Relaxed structures from a DFT study of the reaction Ga (adatom) + Si (top layer) → Ga (top layer) + Si (adatom) (incorporation of an adatom) on clean Si(001)-2×1, strained by +1.5% in its plane

They can include metastable forms and reference structures, such as a clean host or a free molecule. Learned potentials proposed many of the starting structures, and made any amorphous part.

A slab (GaH32Si112, net moment 1 μB), relaxed in r2SCAN+rVV10 with the first 64 atoms held:
145
Lattice="15.6054 0 0 0 15.6054 0 0 0 25" pbc="T T F"
H 1.951 0.807 6
H 5.852 0.807 6
H 9.753 0.807 6
H 13.655 0.807 6
H 1.951 3.094 6
H 5.852 3.094 6
H 9.753 3.094 6
H 13.655 3.094 6
H 1.951 4.708 6
H 5.852 4.708 6
H 9.753 4.708 6
H 13.655 4.708 6
H 1.951 6.996 6
H 5.852 6.996 6
H 9.753 6.996 6
H 13.655 6.996 6
H 1.951 8.61 6
H 5.852 8.61 6
H 9.753 8.61 6
H 13.655 8.61 6
H 1.951 10.897 6
H 5.852 10.897 6
H 9.753 10.897 6
H 13.655 10.897 6
H 1.951 12.511 6
H 5.852 12.511 6
H 9.753 12.511 6
H 13.655 12.511 6
H 1.951 14.798 6
H 5.852 14.798 6
H 9.753 14.798 6
H 13.655 14.798 6
Si 1.951 1.951 6.955
Si 5.852 1.951 6.955
Si 9.753 1.951 6.955
Si 13.655 1.951 6.955
Si 1.951 5.852 6.955
Si 5.852 5.852 6.955
Si 9.753 5.852 6.955
Si 13.655 5.852 6.955
Si 1.951 9.753 6.955
Si 5.852 9.753 6.955
Si 9.753 9.753 6.955
Si 13.655 9.753 6.955
Si 1.951 13.655 6.955
Si 5.852 13.655 6.955
Si 9.753 13.655 6.955
Si 13.655 13.655 6.955
Si 0 1.951 8.3
Si 3.901 1.951 8.3
Si 7.803 1.951 8.3
Si 11.704 1.951 8.3
Si 0 5.852 8.3
Si 3.901 5.852 8.3
Si 7.803 5.852 8.3
Si 11.704 5.852 8.3
Si 0 9.753 8.3
Si 3.901 9.753 8.3
Si 7.803 9.753 8.3
Si 11.704 9.753 8.3
Si 0 13.655 8.3
Si 3.901 13.655 8.3
Si 7.803 13.655 8.3
Si 11.704 13.655 8.3
Si 7.744 0.002 9.632
Si 3.934 3.903 9.65
Si 7.788 3.901 9.65
Si 15.59 3.902 9.646
Si 3.931 7.799 9.642
Si 7.767 7.799 9.639
Si 11.711 7.792 9.63
Si 15.566 7.804 9.637
Si 3.944 11.711 9.633
Si 7.792 11.706 9.642
Si 11.735 11.714 9.625
Si 15.59 11.708 9.633
Si 15.555 15.6 9.648
Si 11.76 3.906 9.653
Si 3.905 15.599 9.658
Si 11.732 15.602 9.652
Si 9.723 0.001 10.873
Si 1.956 3.918 10.926
Si 9.78 3.913 10.913
Si 1.945 7.801 10.894
Si 9.739 7.8 10.908
Si 1.971 11.706 10.893
Si 9.776 11.695 10.909
Si 1.913 15.576 10.927
Si 13.626 7.777 11.036
Si 13.656 11.744 11.023
Si 5.832 0.007 11.078
Si 5.862 3.883 11.069
Si 13.693 3.901 11.092
Si 5.855 7.791 11.07
Si 5.87 11.728 11.051
Si 13.649 15.594 11.105
Si 1.938 1.945 12.205
Si 9.754 1.943 12.195
Si 1.947 5.885 12.246
Si 9.784 5.866 12.242
Si 9.797 9.74 12.233
Si 2.021 9.753 12.179
Si 9.758 13.664 12.193
Si 13.595 9.773 12.314
Si 1.908 13.615 12.251
Si 5.889 9.776 12.407
Si 5.855 1.945 12.49
Si 13.667 1.946 12.489
Si 5.836 5.823 12.451
Si 13.674 5.857 12.482
Si 13.678 13.637 12.507
Si 5.885 13.666 12.467
Si 0.036 9.774 13.444
Si 7.919 1.814 13.73
Si 0.117 1.851 13.734
Si 3.782 2.036 13.711
Si 11.602 2.037 13.712
Si 3.797 5.785 13.71
Si 7.858 5.803 13.713
Si 11.637 5.795 13.724
Si 3.872 9.756 13.652
Si 7.879 9.806 13.698
Si 11.659 9.818 13.702
Si 3.826 13.618 13.688
Si 11.605 13.565 13.708
Si 7.93 13.795 13.731
Si 0.098 5.99 13.783
Si 0.117 13.611 13.813
Si 8.855 3.83 14.407
Si 8.872 11.778 14.399
Si 2.878 0.004 14.452
Si 1.002 3.918 14.461
Si 10.716 15.602 14.45
Ga 8.819 7.804 14.598
Si 3.22 7.807 14.757
Si 11.206 7.815 14.85
Si 3.16 11.666 14.805
Si 0.855 7.993 14.898
Si 0.787 11.553 14.898
Si 3.226 3.908 15.058
Si 11.071 3.904 15.092
Si 11.092 11.694 15.083
Si 0.667 15.569 15.094
Si 8.483 0.002 15.168
Si 15.15 9.739 15.813

A slab (GaH32Si112, net moment 1 μB), relaxed in r2SCAN+rVV10 with the first 64 atoms held:
145
Lattice="15.6054 0 0 0 15.6054 0 0 0 25" pbc="T T F"
H 1.951 0.807 6
H 5.852 0.807 6
H 9.753 0.807 6
H 13.655 0.807 6
H 1.951 3.094 6
H 5.852 3.094 6
H 9.753 3.094 6
H 13.655 3.094 6
H 1.951 4.708 6
H 5.852 4.708 6
H 9.753 4.708 6
H 13.655 4.708 6
H 1.951 6.996 6
H 5.852 6.996 6
H 9.753 6.996 6
H 13.655 6.996 6
H 1.951 8.61 6
H 5.852 8.61 6
H 9.753 8.61 6
H 13.655 8.61 6
H 1.951 10.897 6
H 5.852 10.897 6
H 9.753 10.897 6
H 13.655 10.897 6
H 1.951 12.511 6
H 5.852 12.511 6
H 9.753 12.511 6
H 13.655 12.511 6
H 1.951 14.798 6
H 5.852 14.798 6
H 9.753 14.798 6
H 13.655 14.798 6
Si 1.951 1.951 6.955
Si 5.852 1.951 6.955
Si 9.753 1.951 6.955
Si 13.655 1.951 6.955
Si 1.951 5.852 6.955
Si 5.852 5.852 6.955
Si 9.753 5.852 6.955
Si 13.655 5.852 6.955
Si 1.951 9.753 6.955
Si 5.852 9.753 6.955
Si 9.753 9.753 6.955
Si 13.655 9.753 6.955
Si 1.951 13.655 6.955
Si 5.852 13.655 6.955
Si 9.753 13.655 6.955
Si 13.655 13.655 6.955
Si 0 1.951 8.3
Si 3.901 1.951 8.3
Si 7.803 1.951 8.3
Si 11.704 1.951 8.3
Si 0 5.852 8.3
Si 3.901 5.852 8.3
Si 7.803 5.852 8.3
Si 11.704 5.852 8.3
Si 0 9.753 8.3
Si 3.901 9.753 8.3
Si 7.803 9.753 8.3
Si 11.704 9.753 8.3
Si 0 13.655 8.3
Si 3.901 13.655 8.3
Si 7.803 13.655 8.3
Si 11.704 13.655 8.3
Si 3.92 0 9.646
Si 3.956 3.896 9.629
Si 15.58 3.902 9.65
Si 3.921 7.799 9.64
Si 7.754 7.801 9.648
Si 11.719 7.801 9.642
Si 15.566 7.791 9.614
Si 3.947 11.712 9.624
Si 7.775 11.708 9.641
Si 11.744 11.702 9.643
Si 15.598 11.714 9.626
Si 15.539 15.603 9.643
Si 7.802 3.909 9.661
Si 11.755 3.908 9.655
Si 7.761 15.598 9.66
Si 11.719 15.603 9.652
Si 1.917 0 10.879
Si 1.981 3.897 10.875
Si 9.792 3.945 10.942
Si 1.924 7.797 10.873
Si 9.733 7.805 10.91
Si 1.978 11.705 10.876
Si 9.758 11.713 10.9
Si 9.744 15.593 10.93
Si 13.662 7.766 11.031
Si 13.691 11.726 11.043
Si 5.829 0 11.094
Si 5.866 3.887 11.067
Si 13.672 3.906 11.104
Si 5.827 7.796 11.081
Si 5.849 11.725 11.059
Si 13.622 15.601 11.099
Si 1.951 1.95 12.187
Si 9.77 1.962 12.213
Si 1.951 5.848 12.181
Si 1.928 9.75 12.175
Si 9.664 9.767 12.194
Si 1.946 13.654 12.186
Si 9.802 5.903 12.29
Si 13.724 9.74 12.335
Si 9.752 13.629 12.256
Si 5.771 9.777 12.426
Si 13.655 1.948 12.496
Si 5.851 1.953 12.489
Si 5.819 5.824 12.456
Si 13.657 5.863 12.502
Si 13.656 13.64 12.496
Si 5.84 13.654 12.489
Si 11.665 9.717 13.449
Si 0.12 1.848 13.716
Si 7.92 1.849 13.722
Si 3.783 2.052 13.717
Si 11.599 2.054 13.74
Si 3.774 5.741 13.711
Si 7.844 5.808 13.721
Si 0.123 5.957 13.705
Si 0.091 9.648 13.694
Si 7.781 9.833 13.664
Si 3.748 9.863 13.697
Si 3.774 13.545 13.717
Si 7.903 13.728 13.727
Si 0.115 13.759 13.714
Si 11.636 5.893 13.823
Si 11.614 13.526 13.785
Si 0.997 3.904 14.441
Si 8.858 3.857 14.431
Si 2.891 7.801 14.423
Si 0.973 11.697 14.431
Si 2.901 15.603 14.44
Si 10.708 15.597 14.467
Ga 8.713 7.853 14.575
Si 8.517 11.728 14.773
Si 10.883 11.521 14.909
Si 11.084 7.946 14.981
Si 0.673 0 15.132
Si 3.225 3.899 15.134
Si 11.066 3.936 15.117
Si 0.661 7.809 15.116
Si 3.202 11.697 15.131
Si 8.483 15.596 15.072
Si 12.295 9.841 15.793

A slab (GaH32Si112, net moment 1 μB), relaxed in r2SCAN+rVV10 with the first 64 atoms held:
145
Lattice="15.6054 0 0 0 15.6054 0 0 0 25" pbc="T T F"
H 1.951 0.807 6
H 5.852 0.807 6
H 9.753 0.807 6
H 13.655 0.807 6
H 1.951 3.094 6
H 5.852 3.094 6
H 9.753 3.094 6
H 13.655 3.094 6
H 1.951 4.708 6
H 5.852 4.708 6
H 9.753 4.708 6
H 13.655 4.708 6
H 1.951 6.996 6
H 5.852 6.996 6
H 9.753 6.996 6
H 13.655 6.996 6
H 1.951 8.61 6
H 5.852 8.61 6
H 9.753 8.61 6
H 13.655 8.61 6
H 1.951 10.897 6
H 5.852 10.897 6
H 9.753 10.897 6
H 13.655 10.897 6
H 1.951 12.511 6
H 5.852 12.511 6
H 9.753 12.511 6
H 13.655 12.511 6
H 1.951 14.798 6
H 5.852 14.798 6
H 9.753 14.798 6
H 13.655 14.798 6
Si 1.951 1.951 6.955
Si 5.852 1.951 6.955
Si 9.753 1.951 6.955
Si 13.655 1.951 6.955
Si 1.951 5.852 6.955
Si 5.852 5.852 6.955
Si 9.753 5.852 6.955
Si 13.655 5.852 6.955
Si 1.951 9.753 6.955
Si 5.852 9.753 6.955
Si 9.753 9.753 6.955
Si 13.655 9.753 6.955
Si 1.951 13.655 6.955
Si 5.852 13.655 6.955
Si 9.753 13.655 6.955
Si 13.655 13.655 6.955
Si 0 1.951 8.3
Si 3.901 1.951 8.3
Si 7.803 1.951 8.3
Si 11.704 1.951 8.3
Si 0 5.852 8.3
Si 3.901 5.852 8.3
Si 7.803 5.852 8.3
Si 11.704 5.852 8.3
Si 0 9.753 8.3
Si 3.901 9.753 8.3
Si 7.803 9.753 8.3
Si 11.704 9.753 8.3
Si 0 13.655 8.3
Si 3.901 13.655 8.3
Si 7.803 13.655 8.3
Si 11.704 13.655 8.3
Si 3.92 -0.001 9.646
Si 15.539 0.002 9.643
Si 3.948 3.894 9.624
Si 7.775 3.897 9.64
Si 11.745 3.903 9.643
Si 15.598 3.891 9.626
Si 3.921 7.806 9.639
Si 7.754 7.805 9.648
Si 11.719 7.805 9.642
Si 15.566 7.815 9.614
Si 3.956 11.709 9.629
Si 15.58 11.703 9.65
Si 7.761 0.007 9.66
Si 11.719 0.003 9.652
Si 7.802 11.696 9.66
Si 11.755 11.697 9.655
Si 1.917 0 10.879
Si 9.744 0.013 10.93
Si 1.978 3.9 10.876
Si 9.759 3.893 10.9
Si 1.924 7.808 10.873
Si 9.732 7.801 10.91
Si 1.981 11.709 10.875
Si 9.792 11.66 10.941
Si 13.691 3.879 11.043
Si 13.662 7.84 11.031
Si 5.829 0 11.094
Si 13.623 0.005 11.1
Si 5.849 3.88 11.058
Si 5.826 7.809 11.081
Si 5.866 11.718 11.067
Si 13.672 11.7 11.104
Si 1.946 1.951 12.186
Si 9.664 5.839 12.193
Si 1.927 5.856 12.175
Si 1.95 9.757 12.18
Si 9.77 13.643 12.213
Si 1.951 13.656 12.188
Si 9.753 1.977 12.256
Si 13.724 5.866 12.335
Si 9.802 9.703 12.291
Si 5.771 5.827 12.426
Si 5.84 1.95 12.489
Si 13.656 1.965 12.497
Si 13.657 9.744 12.503
Si 5.818 9.781 12.456
Si 5.851 13.652 12.488
Si 13.655 13.657 12.496
Si 11.664 5.888 13.451
Si 0.116 1.846 13.714
Si 7.903 1.877 13.727
Si 3.774 2.059 13.716
Si 3.748 5.743 13.695
Si 7.782 5.772 13.664
Si 0.09 5.957 13.693
Si 0.123 9.648 13.704
Si 7.843 9.797 13.72
Si 3.773 9.866 13.711
Si 3.784 13.554 13.718
Si 11.598 13.552 13.74
Si 0.119 13.757 13.718
Si 7.919 13.756 13.722
Si 11.614 2.081 13.785
Si 11.636 9.713 13.824
Si 2.901 0.002 14.442
Si 0.971 3.908 14.43
Si 2.89 7.805 14.421
Si 0.996 11.702 14.442
Si 8.857 11.747 14.431
Si 10.708 0.009 14.467
Ga 8.713 7.752 14.574
Si 8.517 3.877 14.773
Si 10.883 4.084 14.91
Si 11.084 7.66 14.983
Si 0.673 0 15.133
Si 8.483 0.009 15.071
Si 3.2 3.909 15.126
Si 0.661 7.796 15.114
Si 3.225 11.708 15.135
Si 11.065 11.67 15.118
Si 12.295 5.765 15.793

A slab (GaH32Si112, net moment 1 μB), relaxed in r2SCAN+rVV10 with the first 64 atoms held:
145
Lattice="15.6054 0 0 0 15.6054 0 0 0 25" pbc="T T F"
H 1.951 0.807 6
H 5.852 0.807 6
H 9.753 0.807 6
H 13.655 0.807 6
H 1.951 3.094 6
H 5.852 3.094 6
H 9.753 3.094 6
H 13.655 3.094 6
H 1.951 4.708 6
H 5.852 4.708 6
H 9.753 4.708 6
H 13.655 4.708 6
H 1.951 6.996 6
H 5.852 6.996 6
H 9.753 6.996 6
H 13.655 6.996 6
H 1.951 8.61 6
H 5.852 8.61 6
H 9.753 8.61 6
H 13.655 8.61 6
H 1.951 10.897 6
H 5.852 10.897 6
H 9.753 10.897 6
H 13.655 10.897 6
H 1.951 12.511 6
H 5.852 12.511 6
H 9.753 12.511 6
H 13.655 12.511 6
H 1.951 14.798 6
H 5.852 14.798 6
H 9.753 14.798 6
H 13.655 14.798 6
Si 1.951 1.951 6.955
Si 5.852 1.951 6.955
Si 9.753 1.951 6.955
Si 13.655 1.951 6.955
Si 1.951 5.852 6.955
Si 5.852 5.852 6.955
Si 9.753 5.852 6.955
Si 13.655 5.852 6.955
Si 1.951 9.753 6.955
Si 5.852 9.753 6.955
Si 9.753 9.753 6.955
Si 13.655 9.753 6.955
Si 1.951 13.655 6.955
Si 5.852 13.655 6.955
Si 9.753 13.655 6.955
Si 13.655 13.655 6.955
Si 0 1.951 8.3
Si 3.901 1.951 8.3
Si 7.803 1.951 8.3
Si 11.704 1.951 8.3
Si 0 5.852 8.3
Si 3.901 5.852 8.3
Si 7.803 5.852 8.3
Si 11.704 5.852 8.3
Si 0 9.753 8.3
Si 3.901 9.753 8.3
Si 7.803 9.753 8.3
Si 11.704 9.753 8.3
Si 0 13.655 8.3
Si 3.901 13.655 8.3
Si 7.803 13.655 8.3
Si 11.704 13.655 8.3
Si 7.779 -0.001 9.63
Si 11.76 -0.001 9.636
Si 3.9 3.91 9.62
Si 7.749 3.905 9.638
Si 11.722 3.908 9.644
Si 15.552 3.907 9.626
Si 3.975 7.802 9.645
Si 15.592 7.805 9.643
Si 15.55 11.704 9.633
Si 3.941 15.595 9.614
Si 15.594 15.603 9.633
Si 7.802 7.789 9.671
Si 11.745 7.791 9.669
Si 3.931 11.709 9.651
Si 7.759 11.707 9.66
Si 11.707 11.709 9.661
Si 1.918 3.906 10.875
Si 9.731 3.91 10.895
Si 1.989 7.809 10.876
Si 1.924 11.704 10.876
Si 9.726 11.699 10.949
Si 1.98 15.603 10.875
Si 9.772 15.58 10.872
Si 5.801 3.932 11.035
Si 9.779 7.753 10.974
Si 5.845 15.575 11.031
Si 13.647 3.926 11.062
Si 5.888 7.805 11.108
Si 13.687 7.817 11.088
Si 5.841 11.715 11.108
Si 13.638 11.702 11.073
Si 13.69 15.601 11.064
Si 9.796 1.932 12.133
Si 1.963 1.952 12.175
Si 1.952 5.857 12.179
Si 1.953 9.757 12.189
Si 1.957 13.655 12.183
Si 9.719 13.682 12.25
Si 5.762 1.947 12.326
Si 9.712 5.76 12.338
Si 9.735 9.737 12.256
Si 13.734 1.965 12.416
Si 5.839 5.835 12.492
Si 13.683 5.863 12.479
Si 5.865 9.766 12.502
Si 13.653 9.769 12.488
Si 5.862 13.681 12.508
Si 13.689 13.654 12.461
Si 7.822 1.936 13.438
Si 11.675 1.97 13.586
Si 3.799 1.852 13.696
Si 0.144 2.06 13.704
Si 0.134 5.756 13.712
Si 3.778 5.964 13.706
Si 11.606 9.648 13.744
Si 3.791 9.658 13.71
Si 0.117 9.863 13.713
Si 0.131 13.553 13.714
Si 11.636 13.716 13.687
Si 3.787 13.767 13.711
Si 7.824 5.745 13.836
Si 11.685 6.065 13.805
Si 7.899 9.837 13.764
Si 7.914 13.717 13.796
Si 1.014 0.003 14.43
Si 2.916 3.905 14.424
Si 10.852 3.999 14.387
Si 1.002 7.814 14.442
Si 2.909 11.711 14.439
Si 10.713 11.7 14.441
Ga 8.799 7.79 14.683
Si 10.964 0.081 14.793
Si 8.597 0.156 14.872
Si 8.555 3.736 14.868
Si 8.499 11.761 15.01
Si 3.243 0.013 15.121
Si 0.689 3.904 15.126
Si 3.231 7.811 15.126
Si 0.681 11.707 15.131
Si 11.188 7.853 15.252
Si 7.365 1.933 15.825

A slab (GaH32Si112, net moment 1 μB), relaxed in r2SCAN+rVV10 with the first 64 atoms held:
145
Lattice="15.6054 0 0 0 15.6054 0 0 0 25" pbc="T T F"
H 1.951 0.807 6
H 5.852 0.807 6
H 9.753 0.807 6
H 13.655 0.807 6
H 1.951 3.094 6
H 5.852 3.094 6
H 9.753 3.094 6
H 13.655 3.094 6
H 1.951 4.708 6
H 5.852 4.708 6
H 9.753 4.708 6
H 13.655 4.708 6
H 1.951 6.996 6
H 5.852 6.996 6
H 9.753 6.996 6
H 13.655 6.996 6
H 1.951 8.61 6
H 5.852 8.61 6
H 9.753 8.61 6
H 13.655 8.61 6
H 1.951 10.897 6
H 5.852 10.897 6
H 9.753 10.897 6
H 13.655 10.897 6
H 1.951 12.511 6
H 5.852 12.511 6
H 9.753 12.511 6
H 13.655 12.511 6
H 1.951 14.798 6
H 5.852 14.798 6
H 9.753 14.798 6
H 13.655 14.798 6
Si 1.951 1.951 6.955
Si 5.852 1.951 6.955
Si 9.753 1.951 6.955
Si 13.655 1.951 6.955
Si 1.951 5.852 6.955
Si 5.852 5.852 6.955
Si 9.753 5.852 6.955
Si 13.655 5.852 6.955
Si 1.951 9.753 6.955
Si 5.852 9.753 6.955
Si 9.753 9.753 6.955
Si 13.655 9.753 6.955
Si 1.951 13.655 6.955
Si 5.852 13.655 6.955
Si 9.753 13.655 6.955
Si 13.655 13.655 6.955
Si 0 1.951 8.3
Si 3.901 1.951 8.3
Si 7.803 1.951 8.3
Si 11.704 1.951 8.3
Si 0 5.852 8.3
Si 3.901 5.852 8.3
Si 7.803 5.852 8.3
Si 11.704 5.852 8.3
Si 0 9.753 8.3
Si 3.901 9.753 8.3
Si 7.803 9.753 8.3
Si 11.704 9.753 8.3
Si 0 13.655 8.3
Si 3.901 13.655 8.3
Si 7.803 13.655 8.3
Si 11.704 13.655 8.3
Si 3.916 0.002 9.638
Si 7.75 0 9.642
Si 11.721 0 9.636
Si 15.565 0.012 9.614
Si 3.949 3.898 9.625
Si 15.575 3.896 9.65
Si 3.925 7.802 9.647
Si 15.541 7.805 9.641
Si 3.945 11.705 9.621
Si 7.777 11.7 9.643
Si 15.6 11.695 9.621
Si 7.803 3.897 9.663
Si 11.748 3.901 9.66
Si 7.774 7.81 9.667
Si 11.723 7.805 9.654
Si 11.737 11.702 9.651
Si 1.921 0.003 10.876
Si 1.976 3.899 10.873
Si 1.92 7.801 10.876
Si 9.757 7.828 10.948
Si 1.977 11.704 10.874
Si 9.75 11.691 10.922
Si 9.731 15.603 10.892
Si 13.66 0.033 11.029
Si 9.787 3.898 10.959
Si 13.697 11.681 11.033
Si 5.821 0.003 11.075
Si 5.859 3.893 11.055
Si 13.668 3.888 11.106
Si 5.838 7.802 11.093
Si 13.631 7.808 11.099
Si 5.846 11.706 11.051
Si 9.803 1.909 12.25
Si 1.947 1.952 12.183
Si 1.948 5.849 12.181
Si 1.946 9.754 12.179
Si 1.933 13.656 12.179
Si 9.686 13.657 12.194
Si 9.783 5.875 12.266
Si 9.772 9.777 12.292
Si 13.733 13.663 12.325
Si 5.787 13.649 12.445
Si 13.645 1.925 12.509
Si 5.82 1.957 12.464
Si 5.823 5.821 12.456
Si 13.662 5.846 12.487
Si 5.815 9.778 12.458
Si 13.662 9.778 12.488
Si 11.683 13.661 13.452
Si 0.116 1.84 13.711
Si 7.88 1.891 13.689
Si 3.771 2.056 13.716
Si 3.775 5.74 13.707
Si 7.847 5.806 13.722
Si 0.12 5.949 13.707
Si 0.118 9.651 13.704
Si 7.839 9.828 13.712
Si 3.769 9.87 13.707
Si 3.754 13.55 13.704
Si 7.828 13.672 13.667
Si 0.092 13.757 13.696
Si 11.601 1.895 13.807
Si 11.634 5.816 13.757
Si 11.644 9.843 13.796
Si 2.884 0.001 14.431
Si 0.994 3.895 14.44
Si 8.871 3.853 14.426
Si 2.91 7.804 14.426
Si 0.978 11.71 14.428
Ga 8.726 7.823 14.629
Si 8.546 11.765 14.785
Si 8.552 15.567 14.813
Si 11.118 7.82 14.91
Si 10.92 11.872 14.905
Si 10.929 15.449 14.907
Si 3.223 3.901 15.136
Si 11.079 3.873 15.058
Si 0.683 7.801 15.114
Si 3.206 11.712 15.131
Si 0.655 15.595 15.121
Si 12.187 13.657 15.817

A slab (GaH32Si112, net moment 1 μB), relaxed in r2SCAN+rVV10 with the first 64 atoms held:
145
Lattice="15.6054 0 0 0 15.6054 0 0 0 25" pbc="T T F"
H 1.951 0.807 6
H 5.852 0.807 6
H 9.753 0.807 6
H 13.655 0.807 6
H 1.951 3.094 6
H 5.852 3.094 6
H 9.753 3.094 6
H 13.655 3.094 6
H 1.951 4.708 6
H 5.852 4.708 6
H 9.753 4.708 6
H 13.655 4.708 6
H 1.951 6.996 6
H 5.852 6.996 6
H 9.753 6.996 6
H 13.655 6.996 6
H 1.951 8.61 6
H 5.852 8.61 6
H 9.753 8.61 6
H 13.655 8.61 6
H 1.951 10.897 6
H 5.852 10.897 6
H 9.753 10.897 6
H 13.655 10.897 6
H 1.951 12.511 6
H 5.852 12.511 6
H 9.753 12.511 6
H 13.655 12.511 6
H 1.951 14.798 6
H 5.852 14.798 6
H 9.753 14.798 6
H 13.655 14.798 6
Si 1.951 1.951 6.955
Si 5.852 1.951 6.955
Si 9.753 1.951 6.955
Si 13.655 1.951 6.955
Si 1.951 5.852 6.955
Si 5.852 5.852 6.955
Si 9.753 5.852 6.955
Si 13.655 5.852 6.955
Si 1.951 9.753 6.955
Si 5.852 9.753 6.955
Si 9.753 9.753 6.955
Si 13.655 9.753 6.955
Si 1.951 13.655 6.955
Si 5.852 13.655 6.955
Si 9.753 13.655 6.955
Si 13.655 13.655 6.955
Si 0 1.951 8.3
Si 3.901 1.951 8.3
Si 7.803 1.951 8.3
Si 11.704 1.951 8.3
Si 0 5.852 8.3
Si 3.901 5.852 8.3
Si 7.803 5.852 8.3
Si 11.704 5.852 8.3
Si 0 9.753 8.3
Si 3.901 9.753 8.3
Si 7.803 9.753 8.3
Si 11.704 9.753 8.3
Si 0 13.655 8.3
Si 3.901 13.655 8.3
Si 7.803 13.655 8.3
Si 11.704 13.655 8.3
Si 3.948 0 9.637
Si 7.773 0.002 9.643
Si 11.76 -0.001 9.632
Si 15.593 0.001 9.645
Si 3.911 3.899 9.64
Si 7.758 3.899 9.632
Si 11.719 3.901 9.64
Si 15.553 3.904 9.64
Si 3.961 7.805 9.639
Si 15.588 7.803 9.641
Si 3.919 11.707 9.639
Si 7.749 11.703 9.642
Si 15.546 11.705 9.637
Si 7.801 7.801 9.657
Si 11.759 7.8 9.654
Si 11.723 11.703 9.65
Si 1.98 0.018 10.9
Si 1.924 3.92 10.9
Si 9.73 3.92 10.894
Si 1.979 7.804 10.879
Si 9.79 7.801 10.933
Si 1.923 11.708 10.875
Si 9.727 11.688 10.895
Si 9.776 15.597 10.87
Si 5.834 3.882 11.047
Si 13.629 3.891 11.069
Si 5.879 7.816 11.079
Si 13.687 7.804 11.088
Si 5.824 11.709 11.079
Si 13.638 11.697 11.089
Si 5.856 15.599 11.083
Si 13.676 15.591 11.071
Si 1.929 1.973 12.218
Si 9.761 1.952 12.167
Si 1.925 5.874 12.206
Si 1.921 9.753 12.175
Si 9.734 9.763 12.24
Si 1.937 13.659 12.193
Si 9.752 13.656 12.185
Si 9.749 5.827 12.267
Si 13.658 1.931 12.448
Si 5.868 5.827 12.41
Si 5.799 1.951 12.465
Si 13.674 5.835 12.457
Si 5.876 9.771 12.482
Si 13.672 9.755 12.496
Si 5.839 13.656 12.486
Si 13.652 13.65 12.478
Si 11.604 1.833 13.674
Si 7.873 1.941 13.656
Si 0.073 2.067 13.719
Si 0.108 5.781 13.706
Si 7.848 5.84 13.724
Si 3.845 5.902 13.653
Si 11.619 9.641 13.742
Si 0.152 9.836 13.722
Si 3.781 9.756 13.666
Si 7.907 13.547 13.711
Si 0.104 13.559 13.717
Si 11.586 13.742 13.702
Si 3.774 13.778 13.72
Si 3.759 1.909 13.754
Si 11.67 6.012 13.751
Si 7.903 9.873 13.754
Si 0.952 0.024 14.428
Si 10.896 3.933 14.429
Si 10.703 11.683 14.43
Si 8.823 15.56 14.424
Si 2.841 3.958 14.507
Si 2.851 11.753 14.461
Ga 8.814 7.843 14.648
Si 8.6 3.882 14.724
Si 0.616 7.79 14.865
Si 3.271 7.8 14.904
Si 3.185 0.027 15.112
Si 0.632 11.706 15.142
Si 8.476 11.727 15.123
Si 11.05 15.603 15.114
Si 0.584 3.93 15.18
Si 11.198 7.821 15.215
Si 1.916 6.711 16.401
